Relaxed structures: P42/mnm MoO2(101) on R-3m Bi2Te2S(0001)

4 cells of MoO2(101) on 7 of Bi2Te2S(0001), with [1-2-1] along [41-50]; the film is strained by +0.5% and −0.7% in the plane and +0.4% along its normal. The learned potential PET-MAD placed the film on the substrate, for up to three pairs of terminations. DFT then relaxed up to 6 Å on each side of the interface, with the rest of the substrate held and the rest of the film rigid, and the same atoms of each slab alone.

The interface (42 Bi, 40 Mo, 80 O, 21 S and 42 Te atoms), relaxed in r2SCAN+rVV10:
225
Lattice="-2.1296 11.0657 0 -8.5184 -7.3771 0 0 0 53.76" pbc="T T F"
Te -6.383 -3.685 6.629
Te -8.512 0.003 6.629
Te -4.253 0.003 6.629
Te -10.642 3.692 6.629
Te -6.383 3.692 6.629
Te -2.124 3.692 6.629
Te -4.253 7.38 6.629
Bi -8.513 -2.454 8.401
Bi -4.254 -2.454 8.401
Bi -6.384 1.235 8.401
Bi -2.124 1.235 8.401
Bi -8.513 4.924 8.401
Bi -4.254 4.924 8.401
Bi -2.124 8.612 8.401
S -8.514 -4.915 10.143
S -6.384 -1.227 10.143
S -2.125 -1.227 10.143
S -8.514 2.462 10.143
S -4.254 2.462 10.143
S -6.384 6.15 10.143
S -2.125 6.15 10.143
Bi -6.389 -3.689 11.867
Bi -8.518 0 11.867
Bi -4.259 0 11.867
Bi 0 0 11.867
Bi -6.389 3.689 11.867
Bi -2.13 3.689 11.867
Bi -4.259 7.377 11.867
Te -8.518 -2.459 13.645
Te -4.259 -2.459 13.645
Te -6.389 1.23 13.645
Te -2.13 1.23 13.645
Te -8.518 4.918 13.645
Te -4.259 4.918 13.645
Te -2.13 8.607 13.645
Te -8.518 -4.918 16.824
Te -6.389 -1.229 16.824
Te -2.13 -1.23 16.824
Te -8.518 2.459 16.824
Te -4.259 2.459 16.824
Te -6.389 6.148 16.824
Te -2.13 6.148 16.824
Bi -6.389 -3.689 18.601
Bi -8.518 0 18.601
Bi -4.259 0 18.601
Bi 0 0 18.601
Bi -6.389 3.689 18.601
Bi -2.13 3.689 18.601
Bi -4.259 7.377 18.601
S -8.518 -2.459 20.331
S -4.259 -2.459 20.331
S -6.389 1.23 20.331
S -2.13 1.23 20.331
S -8.518 4.918 20.331
S -4.259 4.918 20.331
S -2.13 8.607 20.331
Bi -8.518 -4.918 22.061
Bi -6.389 -1.229 22.061
Bi -2.13 -1.23 22.061
Bi -8.518 2.459 22.061
Bi -4.259 2.459 22.061
Bi -6.389 6.148 22.061
Bi -2.13 6.148 22.061
Te -6.389 -3.689 23.838
Te -8.518 0 23.838
Te -4.259 0 23.838
Te 0 0 23.838
Te -6.389 3.689 23.838
Te -2.13 3.689 23.838
Te -4.259 7.377 23.838
Te -8.518 -2.459 27.018
Te -4.259 -2.459 27.018
Te -6.389 1.23 27.018
Te -2.13 1.23 27.018
Te -8.518 4.918 27.018
Te -4.259 4.918 27.018
Te -2.13 8.607 27.018
Bi -8.518 -4.918 28.795
Bi -6.389 -1.229 28.795
Bi -2.13 -1.23 28.795
Bi -8.518 2.459 28.795
Bi -4.259 2.459 28.795
Bi -6.389 6.148 28.795
Bi -2.13 6.148 28.795
S -6.448 -3.68 30.496
S -4.367 0.072 30.468
S -8.491 -0.1 30.57
S -6.287 3.627 30.601
S -2.251 3.789 30.562
S -4.228 7.319 30.604
S -2.121 11.027 30.59
Bi -4.196 -2.434 32.086
Bi -2.105 1.188 32.053
Bi -8.529 -2.458 32.226
Bi -8.422 5.003 32.225
Bi -2.032 8.665 32.299
Bi -6.348 1.223 32.38
Bi -4.177 4.899 32.401
Te -2.124 -1.181 33.829
Te -8.548 -5.113 33.885
Te -6.425 -1.383 34.028
Te -6.384 6.413 34.019
Te -8.448 2.616 34.097
Te -4.309 2.399 34.226
Te -2.014 6.124 34.195
O -6.731 -4.826 36.488
O -5.126 -0.178 36.541
O -7.9 0.442 36.476
O -0.991 3.288 36.504
O -3.575 4.416 36.528
O -6.326 4.97 36.535
O -1.979 8.955 36.478
O -2.613 -1.414 36.613
Mo -8.419 -5.542 36.917
Mo -6.811 -1 36.903
Mo -8.737 2.092 36.868
Mo -5.212 3.563 36.948
Mo -1.838 4.918 36.909
Mo -7.102 6.667 36.91
Mo -3.4 0.255 37.015
Mo -3.631 8.227 36.998
O -5.439 -2.603 37.605
O -8.263 -2.091 37.638
O -1.352 0.7 37.577
O -6.673 2.462 37.64
O -9.193 3.858 37.615
O -5.066 7.074 37.617
O -3.847 2.039 37.661
O -2.268 6.644 37.678
O -8.072 -4.802 38.723
O -6.495 -0.208 38.731
O -8.955 1.245 38.723
O -2.039 4.032 38.73
O -4.899 4.407 38.739
O -7.364 5.863 38.728
O -3.273 9.047 38.735
O -3.654 -0.571 38.769
Mo -8.637 -3.03 39.438
Mo -5.178 -1.65 39.442
Mo -7.036 1.559 39.438
Mo -8.886 4.815 39.429
Mo -1.71 -0.248 39.454
Mo -3.56 2.996 39.454
Mo -5.437 6.172 39.453
Mo -1.952 7.602 39.452
O -8.381 -7.169 40.013
O -4.007 -3.154 40.007
O -6.789 -2.576 40.005
O -9.328 -1.298 40.012
O -2.401 1.478 40.005
O -5.189 2.042 40.009
O -7.736 3.303 40.007
O -3.596 6.665 40.015
O -6.844 -5.115 41.079
O -2.477 -1.101 41.08
O -5.259 -0.51 41.086
O -7.799 0.737 41.091
O -0.878 3.507 41.086
O -3.65 4.111 41.094
O -6.205 5.344 41.09
O -2.049 8.723 41.09
Mo -4.093 -2.014 41.649
Mo -9.417 -0.169 41.649
Mo -2.496 2.597 41.649
Mo -7.82 4.441 41.649
Mo -7.553 -3.399 41.651
Mo -5.956 1.212 41.651
Mo -4.359 5.822 41.651
Mo -2.761 10.433 41.651
O -5.658 -3.023 42.397
O -8.163 -1.641 42.401
O -1.242 1.126 42.401
O -4.061 1.588 42.397
O -6.566 2.97 42.401
O -9.384 3.432 42.397
O -2.463 6.198 42.397
O -4.969 7.581 42.401
O -7.843 -4.343 43.426
O -3.737 -1.094 43.425
O -6.246 0.267 43.426
O -9.061 0.75 43.425
O -2.14 3.517 43.425
O -4.649 4.878 43.426
O -7.464 5.361 43.425
O -3.051 9.489 43.426
Mo -5.967 -4.017 44.189
Mo -7.789 -0.669 44.189
Mo -4.37 0.593 44.189
Mo -0.868 2.098 44.189
Mo -9.694 2.438 44.189
Mo -6.191 3.942 44.189
Mo -2.773 5.204 44.189
Mo -4.594 8.553 44.189
O -8.281 -6.871 44.746
O -6.683 -2.26 44.746
O -5.086 2.35 44.746
O -3.489 6.961 44.746
O -4.114 -3.448 44.752
O -9.438 -1.604 44.752
O -2.517 1.163 44.752
O -7.841 3.007 44.752
O -6.655 -4.87 45.893
O -2.476 -1.417 45.894
O -5.058 -0.259 45.893
O -7.8 0.427 45.894
O -0.878 3.194 45.894
O -3.461 4.351 45.893
O -6.202 5.038 45.894
O -1.863 8.962 45.893
Mo -8.365 -5.869 46.359
Mo -6.768 -1.258 46.359
Mo -3.202 0.426 46.363
Mo -8.526 2.27 46.363
Mo -5.17 3.353 46.359
Mo -1.605 5.036 46.363
Mo -6.929 6.88 46.363
Mo -3.573 7.963 46.359
O -5.59 -2.673 47.099
O -8.324 -1.955 47.101
O -1.403 0.812 47.101
O -3.993 1.937 47.099
O -6.727 2.656 47.101
O -9.317 3.782 47.099
O -2.396 6.548 47.099
O -5.13 7.267 47.101

The strained slab of P42/mnm MoO2(101) alone (40 Mo and 80 O atoms), relaxed in r2SCAN+rVV10:
120
Lattice="-2.1296 11.0657 0 -8.5184 -7.3771 0 0 0 24" pbc="T T F"
O -6.68 -4.928 6.708
O -2.476 -1.397 6.707
O -5.085 -0.315 6.704
O -7.8 0.447 6.707
O -0.882 3.213 6.704
O -3.486 4.293 6.707
O -6.206 5.058 6.704
O -1.891 8.906 6.704
Mo -8.376 -5.613 7.252
Mo -6.776 -1.002 7.261
Mo -3.383 0.19 7.252
Mo -8.708 2.034 7.252
Mo -5.181 3.608 7.252
Mo -1.785 4.799 7.26
Mo -7.109 6.643 7.26
Mo -3.582 8.219 7.261
O -5.479 -2.654 7.869
O -8.264 -2.082 7.868
O -1.321 0.677 7.881
O -3.863 1.95 7.879
O -6.645 2.521 7.88
O -9.187 3.794 7.878
O -2.285 6.567 7.869
O -5.069 7.139 7.868
O -8.02 -4.777 8.957
O -3.621 -0.686 8.958
O -6.424 -0.168 8.961
O -8.945 1.158 8.958
O -2.024 3.926 8.961
O -4.825 4.444 8.957
O -7.348 5.77 8.961
O -3.23 9.054 8.961
Mo -8.641 -3.039 9.726
Mo -5.185 -1.668 9.725
Mo -1.722 -0.271 9.727
Mo -7.046 1.573 9.727
Mo -3.59 2.943 9.726
Mo -8.914 4.787 9.726
Mo -5.447 6.183 9.726
Mo -1.99 7.553 9.725
O -8.399 -7.17 10.288
O -4.035 -3.182 10.285
O -6.801 -2.56 10.287
O -9.359 -1.338 10.285
O -2.439 1.429 10.288
O -5.205 2.051 10.288
O -7.763 3.273 10.287
O -3.607 6.661 10.287
O -6.845 -5.125 11.341
O -2.483 -1.14 11.342
O -5.245 -0.514 11.338
O -7.807 0.704 11.342
O -0.884 3.469 11.339
O -3.651 4.097 11.341
O -6.208 5.313 11.339
O -2.051 8.707 11.338
Mo -7.565 -3.419 11.924
Mo -4.104 -2.034 11.921
Mo -9.428 -0.189 11.921
Mo -5.968 1.191 11.924
Mo -2.507 2.577 11.921
Mo -7.831 4.421 11.921
Mo -4.37 5.802 11.924
Mo -2.773 10.413 11.924
O -5.669 -3.043 12.669
O -8.175 -1.661 12.674
O -1.254 1.106 12.674
O -4.072 1.567 12.669
O -6.578 2.95 12.674
O -9.396 3.412 12.669
O -2.475 6.178 12.669
O -4.981 7.561 12.674
O -7.855 -4.364 13.698
O -3.749 -1.114 13.697
O -6.257 0.247 13.698
O -9.073 0.73 13.697
O -2.151 3.496 13.697
O -4.66 4.858 13.698
O -7.475 5.341 13.697
O -3.063 9.469 13.698
Mo -5.979 -4.037 14.461
Mo -7.8 -0.689 14.461
Mo -4.382 0.573 14.461
Mo -0.879 2.077 14.461
Mo -9.706 2.417 14.461
Mo -6.203 3.922 14.461
Mo -2.784 5.184 14.461
Mo -4.606 8.532 14.461
O -8.292 -6.891 15.018
O -4.125 -3.468 15.024
O -6.695 -2.28 15.018
O -9.449 -1.624 15.024
O -2.528 1.142 15.024
O -5.098 2.33 15.018
O -7.852 2.987 15.024
O -3.501 6.941 15.018
O -6.667 -4.89 16.166
O -2.487 -1.437 16.166
O -5.07 -0.28 16.166
O -7.811 0.407 16.166
O -0.89 3.174 16.166
O -3.472 4.331 16.166
O -6.214 5.018 16.166
O -1.875 8.942 16.166
Mo -8.377 -5.889 16.631
Mo -6.779 -1.278 16.631
Mo -3.214 0.405 16.635
Mo -8.538 2.25 16.635
Mo -5.182 3.333 16.631
Mo -1.617 5.016 16.635
Mo -6.941 6.86 16.635
Mo -3.585 7.943 16.631
O -5.602 -2.693 17.371
O -8.336 -1.975 17.373
O -1.415 0.792 17.373
O -4.005 1.917 17.371
O -6.739 2.636 17.373
O -9.328 3.762 17.371
O -2.407 6.528 17.371
O -5.141 7.247 17.373
